Relaxed surfaces of Ba3Se2S (P-3m1)

Miller indices refer to the conventional cell with roughly a = 4.6 Å, c = 11.3 Å. A slab's termination, or an adsorbate's site, needn't be the most stable one. Unless it was free, the lattice is the bulk crystal's, which may come from another functional.

A (01-12) slab (15 Ba, 5 S and 10 Se atoms), relaxed in r2SCAN+rVV10:
30
Lattice="4.6207 0 0 0 13.8656 0 0 0 28.965" pbc="T T F"
Se 2.31 6.968 7.914
Se 2.31 2.271 7.97
Ba 0 4.614 7.963
Ba 0 9.332 7.976
S 2.31 11.57 8.06
Ba 0 13.798 8.066
S 0 0.006 11.218
Ba 2.31 2.246 11.244
Se 0 4.588 11.204
Ba 2.31 6.931 11.183
Se 0 9.275 11.193
Ba 2.31 11.625 11.198
Ba 0 0.069 14.453
S 2.31 2.31 14.482
Ba 0 4.551 14.512
Se 2.31 6.896 14.477
Ba 0 9.243 14.482
Se 2.31 11.59 14.488
Ba 2.31 2.373 17.721
S 0 4.613 17.747
Se 0 0.032 17.761
Ba 2.31 6.86 17.767
Se 0 9.21 17.772
Ba 2.31 11.555 17.782
Ba 0 4.687 20.898
S 2.31 6.915 20.905
Ba 0 0.006 21.002
Se 2.31 2.349 20.995
Ba 0 9.153 20.989
Se 2.31 11.517 21.051

A (01-13) slab (30 Ba, 10 S and 20 Se atoms), relaxed in r2SCAN+rVV10 with the first 24 atoms held:
60
Lattice="9.2414 0 0 -2.3104 16.5022 0 0 0 29.5283" pbc="T T F"
Ba 2.31 12.618 12.417
Ba 6.931 12.618 12.417
Se 0 10.325 12.904
Se 4.621 10.325 12.904
Ba 2.31 8.032 13.391
Ba 6.931 8.032 13.391
S 0 5.822 13.79
S 4.621 5.822 13.79
Ba 2.31 3.613 14.188
Ba 6.931 3.613 14.188
Se 0 1.32 14.676
Se 4.621 1.32 14.676
Ba 0 15.529 15.163
Ba 4.621 15.529 15.163
Se 2.31 13.236 15.65
Se 6.931 13.236 15.65
Ba 0 10.943 16.137
Ba 4.621 10.943 16.137
S 2.31 8.733 16.535
S 6.931 8.733 16.535
Ba 0 6.524 16.934
Ba 4.621 6.524 16.934
Se 2.31 4.231 17.421
Se 6.931 4.231 17.421
Ba 2.311 1.714 8.004
S -2.141 16.316 8.44
S 2.14 16.314 8.44
Ba 4.621 14.382 8.742
Ba -0.002 14.118 8.841
Se 2.358 11.921 9.222
Se 6.883 11.918 9.223
Ba 0.006 9.692 9.725
Ba 4.616 9.69 9.72
Se 2.303 7.373 10.161
Se 6.939 7.411 10.16
Ba -0.044 5.179 10.735
Ba 4.666 5.184 10.735
S 2.312 2.956 10.834
S 6.929 3.039 11.155
Ba -0.061 0.736 11.405
Ba 4.681 0.736 11.404
Se 4.621 14.913 11.949
Se 0 14.916 11.965
Ba 0.052 1.916 17.984
Ba 4.569 1.917 17.984
Se 0.001 16.044 18.349
Se 4.619 16.104 18.627
Ba 2.266 13.773 18.789
Ba 6.975 13.776 18.79
S -0.007 11.621 19.198
S 4.627 11.652 19.198
Ba 6.926 9.449 19.602
Ba 2.315 9.453 19.604
Se 4.584 7.249 20.126
Se 0.036 7.252 20.125
Ba 2.309 4.879 20.636
Ba 6.933 5.058 20.554
Se -0.104 2.806 21.1
Se 4.725 2.808 21.1
Ba 6.93 0.842 21.56
